Relaxed structures from a DFT study of these cases:
- N on O's site with added H near the interface of amorphous SiO2 on amorphous InGaZnO4 (model 2)
- N on O's site near the interface of amorphous SiO2 on amorphous InGaZnO4 (model 2)

They can include metastable forms and reference structures, such as a clean host or a free molecule. Learned potentials proposed many of the starting structures, and made any amorphous part.

A periodic cell (Ga20In20O150Si35Zn20), relaxed in r2SCAN:
245
Lattice="11 0 0 0 11 0 0 0 26.7144" pbc="T T T"
In 0.016 9.047 0.047
O 7.016 1.472 0.119
In 8.409 5.818 0.078
O 3.523 9.052 0.131
Zn 9.058 1.173 0.205
O 7.269 3.972 0.517
Zn 10.744 3.542 0.593
O 6.706 6.93 0.745
O 6.803 9.505 0.898
Zn 5.925 0.212 0.964
O 9.768 10.557 0.969
Ga 2.572 10.527 1.083
Zn 2.68 7.555 1.217
O 9.755 7.817 1.278
Zn 2.388 2.571 1.685
O 3.98 6.247 1.712
O 4.266 0.032 1.78
O 9.565 2.421 1.768
O 1.47 9.185 1.804
O 1.044 4.082 1.997
O 1.669 0.865 2.132
O 9.092 5.345 2.08
In 8.502 9.232 2.241
Zn 10.596 0.733 2.414
Zn 10.726 6.573 2.351
In 7.913 3.447 2.555
In 5.742 6.669 2.609
O 1.511 6.841 2.934
O 3.547 3.319 2.969
In 2.857 5.245 3.193
O 6.63 1.991 3.322
Ga 4.603 10.239 3.444
O 7.496 7.636 3.457
O 8.964 10.812 3.507
Ga 1.68 8.591 3.626
O 6.776 5.072 3.656
O 3.58 8.731 3.716
In 0.088 3.589 3.775
Ga 8.524 5.984 3.83
O 6.4 10.168 3.768
Zn 4.846 2.377 4.002
Zn 1.964 0.827 4.234
O 0.184 1.614 4.212
Ga 7.395 0.664 4.393
O 9.169 4.069 4.369
O 10.101 6.735 4.426
O 3.914 0.599 4.479
O 4.462 6.247 4.466
O 0.976 9.998 4.623
O 1.572 4.647 5.049
Zn 10.113 0.051 5.114
Zn 6.923 8.665 5.126
Ga 5.774 5.141 5.348
Ga 3.745 7.689 5.504
O 8.669 1.336 5.605
O 4.619 3.626 5.582
O 1.83 7.762 5.566
O 5.061 8.984 5.984
Ga 2.804 3.603 6.072
In 0.282 6.334 6.122
O 8.396 9.527 6.056
O 6.212 0.971 6.217
O 2.384 1.79 6.171
O 6.689 6.756 6.183
In 9.04 3.258 6.359
O 7.065 4.258 6.446
In 4.362 0.045 6.504
Ga 1.145 9.465 6.477
O 0.006 10.944 6.9
O 9.572 5.32 7.1
O 3.99 6.66 7.136
Zn 7.904 0.419 7.246
Ga 0.911 1.486 7.295
Zn 6.166 2.696 7.276
O 10.938 3.038 7.269
O 2.742 9.871 7.281
Ga 7.76 5.809 7.386
Zn 5.582 7.74 7.527
O 10.949 8.314 7.517
Ga 9.143 8.853 7.548
O 2.83 4.062 7.84
O 8.065 2.31 8.06
O 1.103 6.102 8.231
Ga 2.99 5.843 8.423
O 8.37 7.412 8.428
O 4.507 0.613 8.587
Zn 0.019 4.479 8.565
O 8.453 10.174 8.709
Zn 3.421 2.446 8.79
O 1.726 1.395 8.937
O 5.453 3.096 9.021
O 5.461 8.768 9.062
O 7.083 5.4 9.151
In 3.569 9.746 9.201
Ga 0.693 7.771 9.331
O 2.62 7.747 9.649
Ga 8.605 2.706 9.755
O 10.049 1.587 9.948
Ga 8.711 6.188 9.889
Zn 9.948 10.659 9.939
O 9.484 4.418 10.015
Ga 5.677 4.589 10.077
O 3.946 5.471 10.064
O 0.504 9.505 10.147
In 7.157 9.052 10.168
Ga 0.782 2.102 10.312
In 5.321 1.378 10.48
O 1.167 3.938 10.536
O 10.485 6.881 10.511
O 3.639 2.576 10.768
O 7.367 2.092 10.969
O 3.487 10.618 11.084
Ga 3.505 7.13 11.247
O 7.898 7.235 11.188
O 6.147 10.581 11.336
Ga 2.886 4.101 11.418
O 8.798 9.832 11.392
Zn 10.826 4.952 11.548
O 5.189 7.736 11.829
O 0.897 1.222 11.871
O 5.918 4.626 11.929
In 1.554 10.226 11.856
In 7.753 0.528 12.334
O 2.613 5.844 12.284
In 9.569 8.099 12.321
O 2.661 8.444 12.474
In 4.563 9.608 12.61
In 6.671 6.44 12.743
O 2.79 3.458 13.186
O 10.558 6.315 13.203
O 10.635 3.801 13.317
O 8.285 5.03 13.323
O 6.194 1.669 13.42
Zn 6.907 3.527 13.44
Zn 1.369 7.216 13.4
O 0.175 9.026 13.425
O 9.308 0.615 13.592
In 1.107 2.19 13.645
O 8.011 7.868 13.807
O 1.837 10.96 13.914
Si 9.775 5.023 13.993
In 3.398 5.089 14.225
O 5.315 10.399 14.289
O 5.239 6.2 14.387
Si 5.471 0.939 14.726
Si 0.834 9.951 14.659
Si 9.29 0.186 15.141
O 4.031 1.63 15.07
O 2.11 6.485 15.146
O 7.245 3.482 15.345
Si 8.014 8.337 15.37
O 8.337 9.903 15.435
O 1.566 2.667 15.535
O 10.788 10.765 15.546
O 9.859 5.16 15.619
O 3.994 8.223 15.566
Si 5.226 7.192 15.703
O 1.491 8.94 15.713
O 6.54 8.035 15.935
O 8.948 1.453 16.03
Si 3.055 2.462 16.034
O 6.374 1.114 16.068
Si 2.518 7.782 16.071
O 3.789 4.004 16.156
Si 7.556 2.239 16.29
O 9.007 7.478 16.315
Si 9.345 6.008 16.926
O 4.907 6.238 16.954
Si 4.495 4.773 17.45
O 2.995 1.901 17.532
O 8.095 5.312 17.701
O 2.531 7.571 17.654
O 7.832 2.657 17.851
O 5.771 4.034 18.007
O 10.465 6.236 18.082
O 0.65 0.768 18.394
Si 7.333 4.064 18.424
Si 1.925 1.759 18.723
O 3.455 4.864 18.659
O 1.324 3.174 19.214
Si 2.518 7.93 19.228
O 9.82 9.77 19.272
O 2.947 9.457 19.515
Si 10.794 0.054 19.579
Si 10.774 6.558 19.65
O 1.048 7.543 19.751
O 2.848 1.096 19.883
O 7.419 4.124 20.046
O 3.558 7.037 20.067
Si 3.693 5.439 20.168
O 9.855 1.132 20.366
O 0.043 5.141 20.412
O 9.613 7.414 20.413
Si 2.52 10.653 20.527
Si 1.166 3.98 20.609
Si 9.236 8.979 20.61
O 5.155 5.199 20.739
O 0.921 10.558 20.65
O 2.549 4.718 21.045
O 7.647 9.043 20.98
Si 6.488 4.519 21.32
O 0.875 2.853 21.736
Si 9.345 0.581 21.81
O 9.776 9.967 21.844
O 7.724 0.535 21.913
O 3.173 10.607 21.978
O 5.972 3.247 22.19
Si 7.196 10.009 22.233
O 7.273 5.556 22.257
O 5.604 9.873 22.317
O 9.997 1.494 22.969
Si 4.388 10.662 23.015
Si 0.416 2.267 23.161
O 4.926 1.137 23.382
O 9.583 5.011 23.384
O 8.814 7.431 23.368
Si 8.228 5.916 23.51
Si 5.379 2.669 23.564
O 7.8 9.738 23.726
O 1.376 1.242 23.997
O 4.021 3.415 24.128
O 0.444 3.5 24.191
O 0.926 6.025 24.26
Si 8.859 8.691 24.384
O 3.875 9.96 24.37
Si 10.755 4.916 24.47
O 6.52 2.863 24.716
O 3.206 7.387 24.767
O 10.296 9.207 24.836
O 7.539 5.671 24.923
Si 3.997 8.688 25.349
Si 2.058 6.395 25.357
O 5.58 8.348 25.441
Si 1.236 1.292 25.627
Si 3.505 3.553 25.655
O 8.161 8.196 25.797
O 2.783 4.985 25.861
O 10.227 4.929 26.027
O 10.825 1.859 26.188
O 2.423 2.389 26.197
O 1.564 10.833 26.241
Si 6.407 2.937 26.335
Si 6.731 8.271 26.543
O 4.797 3.206 26.621
O 1.317 7.156 26.579
